Relaxed crystal structures

ZrTiFe4 (P-3m1), relaxed in r2SCAN:
{"group": "P-3m1", "cell": {"a": 4.944, "c": 8.023}, "sites": [["Zr", "2d", "1/3", "2/3", 0.0678], ["Ti", "2d", "1/3", "2/3", 0.4464], ["Fe", "1a", 0, 0, 0], ["Fe", "1b", 0, 0, 0.5], ["Fe", "6i", 0.1681, 0.8319, 0.7439]]}

Mn5Fe4Si3 (P-3m1), relaxed in r2SCAN:
{"group": "P-3m1", "cell": {"a": 3.99, "c": 9.816}, "sites": [["Si", "1a", 0, 0, 0], ["Si", "2d", "1/3", "2/3", 0.3449], ["Mn", "1b", 0, 0, 0.5], ["Mn", "2d", "1/3", "2/3", 0.8415], ["Mn", "2c", 0, 0, 0.2502], ["Fe", "2d", "1/3", "2/3", 0.0869], ["Fe", "2d", "1/3", "2/3", 0.5888]]}

V2Mn3Fe4Al3 (P-3m1), relaxed in r2SCAN:
{"group": "P-3m1", "cell": {"a": 4.042, "c": 9.912}, "sites": [["Al", "1a", 0, 0, 0], ["Al", "2d", "1/3", "2/3", 0.3261], ["Mn", "1b", 0, 0, 0.5], ["V", "2d", "1/3", "2/3", 0.8362], ["Fe", "2c", 0, 0, 0.247], ["Fe", "2d", "1/3", "2/3", 0.0814], ["Mn", "2d", "1/3", "2/3", 0.5808]]}

Mn2Fe (P-3m1), relaxed in r2SCAN:
{"group": "P-3m1", "cell": {"a": 4.178, "c": 15.669}, "sites": [["Fe", "2d", "1/3", "2/3", 0.0259], ["Fe", "2c", 0, 0, 0.0756], ["Mn", "2d", "1/3", "2/3", 0.8642], ["Mn", "2d", "1/3", "2/3", 0.1874], ["Mn", "2c", 0, 0, 0.2447], ["Mn", "2d", "1/3", "2/3", 0.6946], ["Mn", "2d", "1/3", "2/3", 0.3652], ["Mn", "2c", 0, 0, 0.416], ["Fe", "2d", "1/3", "2/3", 0.5249]]}

Mn3Fe2Co (P3m1), relaxed in r2SCAN:
{"group": "P3m1", "cell": {"a": 4.127, "c": 20.573}, "sites": [["Mn", "1a", 0, 0, 0], ["Mn", "1a", 0, 0, 0.1273], ["Mn", "1a", 0, 0, 0.4921], ["Mn", "1a", 0, 0, 0.624], ["Mn", "1b", "1/3", "2/3", 0.0781], ["Mn", "1b", "1/3", "2/3", 0.4462], ["Mn", "1b", "1/3", "2/3", 0.5832], ["Mn", "1b", "1/3", "2/3", 0.944], ["Mn", "1c", "2/3", "1/3", 0.0224], ["Mn", "1c", "2/3", "1/3", 0.1612], ["Mn", "1c", "2/3", "1/3", 0.4077], ["Mn", "1c", "2/3", "1/3", 0.5389], ["Fe", "1a", 0, 0, 0.2479], ["Fe", "1a", 0, 0, 0.7477], ["Fe", "1a", 0, 0, 0.8673], ["Fe", "1b", "1/3", "2/3", 0.3233], ["Fe", "1b", "1/3", "2/3", 0.7049], ["Fe", "1b", "1/3", "2/3", 0.8225], ["Fe", "1c", "2/3", "1/3", 0.2852], ["Fe", "1c", "2/3", "1/3", 0.7832], ["Co", "1a", 0, 0, 0.3661], ["Co", "1b", "1/3", "2/3", 0.2048], ["Co", "1c", "2/3", "1/3", 0.6646], ["Co", "1c", "2/3", "1/3", 0.8973]]}

Mn4Fe3Rh2 (P-3m1), relaxed in r2SCAN:
{"group": "P-3m1", "cell": {"a": 4.203, "c": 15.745}, "sites": [["Fe", "2d", "1/3", "2/3", 0.0246], ["Fe", "2c", 0, 0, 0.0774], ["Rh", "2d", "1/3", "2/3", 0.8616], ["Mn", "2d", "1/3", "2/3", 0.1927], ["Mn", "2c", 0, 0, 0.2416], ["Mn", "2d", "1/3", "2/3", 0.6896], ["Mn", "2d", "1/3", "2/3", 0.3589], ["Rh", "2c", 0, 0, 0.4134], ["Fe", "2d", "1/3", "2/3", 0.5262]]}

Ti4Mn3Fe5 (P-3m1), relaxed in r2SCAN:
{"group": "P-3m1", "cell": {"a": 4.166, "c": 10.641}, "sites": [["Mn", "1a", 0, 0, 0], ["Mn", "2d", "1/3", "2/3", 0.0858], ["Fe", "2d", "1/3", "2/3", 0.8319], ["Ti", "2c", 0, 0, 0.2528], ["Fe", "2d", "1/3", "2/3", 0.3332], ["Ti", "2d", "1/3", "2/3", 0.5836], ["Fe", "1b", 0, 0, 0.5]]}

TaMn4Fe3 (P-3m1), relaxed in r2SCAN:
{"group": "P-3m1", "cell": {"a": 4.208, "c": 21.067}, "sites": [["Fe", "1a", 0, 0, 0], ["Fe", "2d", "1/3", "2/3", 0.0406], ["Ta", "2d", "1/3", "2/3", 0.9197], ["Fe", "2c", 0, 0, 0.1234], ["Fe", "2d", "1/3", "2/3", 0.1596], ["Mn", "2d", "1/3", "2/3", 0.7919], ["Mn", "2c", 0, 0, 0.2409], ["Mn", "2d", "1/3", "2/3", 0.2872], ["Mn", "2d", "1/3", "2/3", 0.6654], ["Mn", "2c", 0, 0, 0.3724], ["Mn", "2d", "1/3", "2/3", 0.4178], ["Fe", "2d", "1/3", "2/3", 0.5419], ["Ta", "1b", 0, 0, 0.5]]}

TaMnFe4 (F-43m), relaxed in r2SCAN:
{"group": "F-43m", "cell": {"a": 6.78}, "sites": [["Ta", "4a", 0, 0, 0], ["Mn", "4c", 0.25, 0.25, 0.25], ["Fe", "16e", 0.6244, 0.6244, 0.6244]]}

ZrMnFe (P-3m1), relaxed in r2SCAN:
{"group": "P-3m1", "cell": {"a": 5.048, "c": 12.647}, "sites": [["Zr", "2c", 0, 0, 0.1282], ["Zr", "2d", "1/3", "2/3", 0.7872], ["Zr", "2d", "1/3", "2/3", 0.5412], ["Mn", "3e", 0.5, 0, 0], ["Mn", "2d", "1/3", "2/3", 0.1702], ["Mn", "1b", 0, 0, 0.5], ["Fe", "6i", 0.1664, 0.8336, 0.3348]]}

LuMnFe (P-3m1), relaxed in r2SCAN:
{"group": "P-3m1", "cell": {"a": 5.21, "c": 12.817}, "sites": [["Lu", "2c", 0, 0, 0.1307], ["Lu", "2d", "1/3", "2/3", 0.7831], ["Lu", "2d", "1/3", "2/3", 0.5403], ["Mn", "3e", 0.5, 0, 0], ["Mn", "2d", "1/3", "2/3", 0.1708], ["Mn", "1b", 0, 0, 0.5], ["Fe", "6i", 0.168, 0.832, 0.336]]}
